Relaxed structures: amorphous La0.9Al0.1O1.5 on 4H-SiC

The learned potential PET-MAD made the insulator by melting and quenching. DFT then relaxed each cell, the stacks only partly.

A periodic stack with two interfaces, and hydrogen caps where the channel is cut (Al3C120H24La31O63Si120), relaxed in r2SCAN:
361
Lattice="9.2284 5.328 0 -9.2284 5.328 0 0 0 46.0705" pbc="T T T"
Si -6.182 5.321 0.036
Si -1.561 7.966 0.015
Si -0.036 10.594 0.03
Si 1.539 8 0.497
C -0.038 1.742 0.598
C 3.055 1.777 0.603
C -1.548 4.437 0.556
C 1.545 4.417 0.594
C 4.591 4.441 0.572
C 7.648 4.415 0.634
C -3.109 7.099 0.59
C 3.08 7.09 0.624
C 6.129 7.113 0.562
C -4.636 4.453 0.657
C -0.007 7.09 0.665
C 1.519 9.772 0.722
Si -3.073 1.781 2.472
Si -0.014 1.773 2.486
Si 3.08 1.781 2.489
Si -4.609 4.446 2.515
Si -1.54 4.43 2.47
Si 1.545 4.426 2.486
Si 4.608 4.433 2.472
Si 7.672 4.439 2.508
Si -3.091 7.107 2.485
Si -7.693 4.452 2.593
Si -0.01 7.097 2.575
Si 3.09 7.092 2.556
C -1.538 0.888 3.142
C 1.538 0.888 3.142
C -6.152 3.552 3.142
C -3.076 3.552 3.142
C 0 3.552 3.142
C 3.076 3.552 3.142
C 6.152 3.552 3.142
C -4.614 6.216 3.142
C -1.538 6.216 3.142
C 1.538 6.216 3.142
C 4.614 6.216 3.142
C 0 8.88 3.142
Si -1.538 0.888 5.036
Si 1.538 0.888 5.036
Si -6.152 3.552 5.036
Si -3.076 3.552 5.036
Si 0 3.552 5.036
Si 3.076 3.552 5.036
Si 6.152 3.552 5.036
Si -4.614 6.216 5.036
Si -1.538 6.216 5.036
Si 1.538 6.216 5.036
Si 4.614 6.216 5.036
Si 0 8.88 5.036
C -3.076 1.776 5.666
C 0 1.776 5.666
C 3.076 1.776 5.666
C -7.69 4.44 5.666
C -4.614 4.44 5.666
C -1.538 4.44 5.666
C 1.538 4.44 5.666
C 4.614 4.44 5.666
C 7.69 4.44 5.666
C -3.076 7.104 5.666
C 0 7.104 5.666
C 3.076 7.104 5.666
Si -3.076 1.776 7.554
Si 0 1.776 7.554
Si 3.076 1.776 7.554
Si -7.69 4.44 7.554
Si -4.614 4.44 7.554
Si -1.538 4.44 7.554
Si 1.538 4.44 7.554
Si 4.614 4.44 7.554
Si 7.69 4.44 7.554
Si -3.076 7.104 7.554
Si 0 7.104 7.554
Si 3.076 7.104 7.554
C 0 0 8.178
C -4.614 2.664 8.178
C -1.538 2.664 8.178
C 1.538 2.664 8.178
C 4.614 2.664 8.178
C -6.152 5.328 8.178
C -3.076 5.328 8.178
C 0 5.328 8.178
C 3.076 5.328 8.178
C 6.152 5.328 8.178
C -1.538 7.992 8.178
C 1.538 7.992 8.178
Si 0 0 10.071
Si -4.614 2.664 10.071
Si -1.538 2.664 10.071
Si 1.538 2.664 10.071
Si 4.614 2.664 10.071
Si -6.152 5.328 10.071
Si -3.076 5.328 10.071
Si 0 5.328 10.071
Si 3.076 5.328 10.071
Si 6.152 5.328 10.071
Si -1.538 7.992 10.071
Si 1.538 7.992 10.071
C -3.076 1.776 10.702
C 0 1.776 10.702
C 3.076 1.776 10.702
C -7.69 4.44 10.702
C -4.614 4.44 10.702
C -1.538 4.44 10.702
C 1.538 4.44 10.702
C 4.614 4.44 10.702
C 7.69 4.44 10.702
C -3.076 7.104 10.702
C 0 7.104 10.702
C 3.076 7.104 10.702
H -3.076 1.776 11.772
H 0 1.776 11.772
H 3.076 1.776 11.772
H -7.69 4.44 11.772
H -4.614 4.44 11.772
H -1.538 4.44 11.772
H 1.538 4.44 11.772
H 4.614 4.44 11.772
H 7.69 4.44 11.772
H -3.076 7.104 11.772
H 0 7.104 11.772
H 3.076 7.104 11.772
H -3.076 1.776 15.632
H 0 1.776 15.632
H 3.076 1.776 15.632
H -7.69 4.44 15.632
H -4.614 4.44 15.632
H -1.538 4.44 15.632
H 1.538 4.44 15.632
H 4.614 4.44 15.632
H 7.69 4.44 15.632
H -3.076 7.104 15.632
H 0 7.104 15.632
H 3.076 7.104 15.632
C -3.076 1.776 16.702
C 0 1.776 16.702
C 3.076 1.776 16.702
C -7.69 4.44 16.702
C -4.614 4.44 16.702
C -1.538 4.44 16.702
C 1.538 4.44 16.702
C 4.614 4.44 16.702
C 7.69 4.44 16.702
C -3.076 7.104 16.702
C 0 7.104 16.702
C 3.076 7.104 16.702
Si 0 0 17.333
Si -4.614 2.664 17.333
Si -1.538 2.664 17.333
Si 1.538 2.664 17.333
Si 4.614 2.664 17.333
Si -6.152 5.328 17.333
Si -3.076 5.328 17.333
Si 0 5.328 17.333
Si 3.076 5.328 17.333
Si 6.152 5.328 17.333
Si -1.538 7.992 17.333
Si 1.538 7.992 17.333
C 0 0 19.227
C -4.614 2.664 19.227
C -1.538 2.664 19.227
C 1.538 2.664 19.227
C 4.614 2.664 19.227
C -6.152 5.328 19.227
C -3.076 5.328 19.227
C 0 5.328 19.227
C 3.076 5.328 19.227
C 6.152 5.328 19.227
C -1.538 7.992 19.227
C 1.538 7.992 19.227
Si -3.076 1.776 19.85
Si 0 1.776 19.85
Si 3.076 1.776 19.85
Si -7.69 4.44 19.85
Si -4.614 4.44 19.85
Si -1.538 4.44 19.85
Si 1.538 4.44 19.85
Si 4.614 4.44 19.85
Si 7.69 4.44 19.85
Si -3.076 7.104 19.85
Si 0 7.104 19.85
Si 3.076 7.104 19.85
C -3.076 1.776 21.738
C 0 1.776 21.738
C 3.076 1.776 21.738
C -7.69 4.44 21.738
C -4.614 4.44 21.738
C -1.538 4.44 21.738
C 1.538 4.44 21.738
C 4.614 4.44 21.738
C 7.69 4.44 21.738
C -3.076 7.104 21.738
C 0 7.104 21.738
C 3.076 7.104 21.738
Si -1.538 0.888 22.369
Si 1.538 0.888 22.369
Si -6.152 3.552 22.369
Si -3.076 3.552 22.369
Si 0 3.552 22.369
Si 3.076 3.552 22.369
Si 6.152 3.552 22.369
Si -4.614 6.216 22.369
Si -1.538 6.216 22.369
Si 1.538 6.216 22.369
Si 4.614 6.216 22.369
Si 0 8.88 22.369
C -1.538 0.888 24.262
C 1.538 0.888 24.262
C -6.152 3.552 24.262
C -3.076 3.552 24.262
C 0 3.552 24.262
C 3.076 3.552 24.262
C 6.152 3.552 24.262
C -4.614 6.216 24.262
C -1.538 6.216 24.262
C 1.538 6.216 24.262
C 4.614 6.216 24.262
C 0 8.88 24.262
Si -1.547 4.434 24.837
Si 1.546 4.429 24.819
Si 0.011 7.117 24.827
Si -0.001 1.76 24.902
Si -4.611 4.446 24.948
Si 4.623 4.438 24.896
Si 7.69 4.452 24.91
Si -6.156 7.097 24.937
Si -3.079 7.113 24.91
Si 3.092 7.105 24.896
Si 6.157 7.094 24.909
Si -7.683 4.438 24.951
C -1.526 4.444 26.749
C 1.544 4.421 26.704
C 0.049 7.116 26.72
C -3.049 1.766 26.789
C 0.002 1.759 26.774
C 4.627 4.426 26.762
C 7.709 4.466 26.787
C -3.044 7.136 26.804
C 3.124 7.084 26.763
C 3.07 1.776 26.857
C -4.569 4.453 26.886
Si 0.024 5.339 26.922
C 1.56 9.745 26.887
Si -1.516 2.658 27.401
Si 1.489 2.666 27.423
Si 3.088 5.294 27.353
Si 6.143 5.31 27.45
Si -1.469 8.03 27.361
Si 0.006 0.009 27.51
Si 4.624 2.681 27.457
Si -3.001 5.388 27.472
Si 1.617 7.927 27.455
Si 4.657 7.956 27.451
Si -6.131 5.323 27.557
O 2.899 5.086 28.923
O -1.152 8.048 28.939
O -1.5 2.839 29.008
O 1.293 2.826 29.033
O 6.07 5.28 29.074
O -2.727 5.483 29.09
O 1.673 7.668 29.059
O 4.678 7.852 29.086
O -4.581 7.987 29.094
O -0.026 0.085 29.154
O -6.091 5.349 29.21
La -0.14 4.614 30.28
La -1.903 1.115 30.596
La 2.841 2.118 30.58
La -4.186 4.297 30.6
La -2.669 7.794 30.55
La 3.506 6.311 30.657
La 0.652 8.947 30.66
O -0.443 6.697 31.334
O 1.96 4.332 31.544
O -1.59 9.626 31.51
O -1.782 3.595 31.617
O -4.307 6.454 31.643
O 3.41 8.411 31.725
O 5.34 6.209 32.209
O 2.43 1.714 32.928
O 0.698 8.994 33.077
O -0.91 1.51 33.33
Al -1.495 3.201 33.328
La -0.182 6.97 33.646
La 6.833 4.958 33.742
La 2.061 3.946 33.823
La -4.502 6.505 33.982
La 4.206 7.739 33.982
O -0.27 4.286 34.068
O -2.464 7.814 34.149
La -8.075 5.513 34.244
O -2.889 3.597 34.345
O 2.151 6.311 34.363
O -5.834 4.649 34.714
O 3.778 2.901 35.227
O 5.446 5.98 35.312
O -0.854 9.913 35.675
O -0.548 6.56 36.11
La -1.458 4.475 36.314
O -7.514 6.071 36.643
La -2.226 8.06 36.61
O -3.457 5.748 36.656
O 3.915 7.788 36.704
La 1.835 6.39 36.774
Al 5.032 6.42 36.938
La -5.564 4.736 36.987
O 1.073 4.213 37.112
La 3.049 2.908 37.441
La -0.478 0.482 37.56
O 4.018 5.205 37.775
O 6.402 6.658 38.064
O -3.887 7.991 38.471
O -1.355 9.314 38.582
O -1.547 4.592 38.86
O 1.196 7.01 38.857
O -5.801 5.756 39.294
La 5.622 4.641 39.54
La -3.432 5.983 39.606
O 0.591 0.641 39.728
O 2.287 3.092 39.759
La 0.693 4.909 39.814
La -1.991 2.548 40.1
Al 2.15 1.369 40.156
La 0.802 8.825 40.218
O -3.405 3.681 41.436
O -0.279 3.292 41.493
O 6.865 6.06 41.453
O -3.136 6.71 41.649
O 4.548 4.543 41.684
O 0.29 6.261 41.686
O -6.901 6.576 41.904
O 2.529 8.502 41.938
O -0.428 9.133 42.056
La -5.19 4.938 42.734
La -0.086 1.084 42.806
La 2.77 3.498 42.831
La 4.971 6.682 42.815
La -2.671 8.755 42.827
La -1.47 4.855 42.908
La 0.93 7.682 43.413
O -1.52 2.64 44.294
O 4.53 2.719 44.32
O 3.078 5.466 44.329
O 1.395 2.58 44.404
O -4.797 2.817 44.436
O -3.247 5.284 44.394
O 6.153 5.31 44.374
O -6.389 5.21 44.527
O 0.146 5.478 44.452
O -1.406 7.809 44.475
O 0.036 10.322 44.518
Si -1.552 2.648 45.937
Si 1.492 2.619 46.029
Si -4.636 2.721 46.049
Si 4.578 2.663 45.968
Si -3.125 5.324 46.015
Si 3.063 5.322 45.97
Si 6.132 5.324 46.015
Si 0.025 5.306 46.058
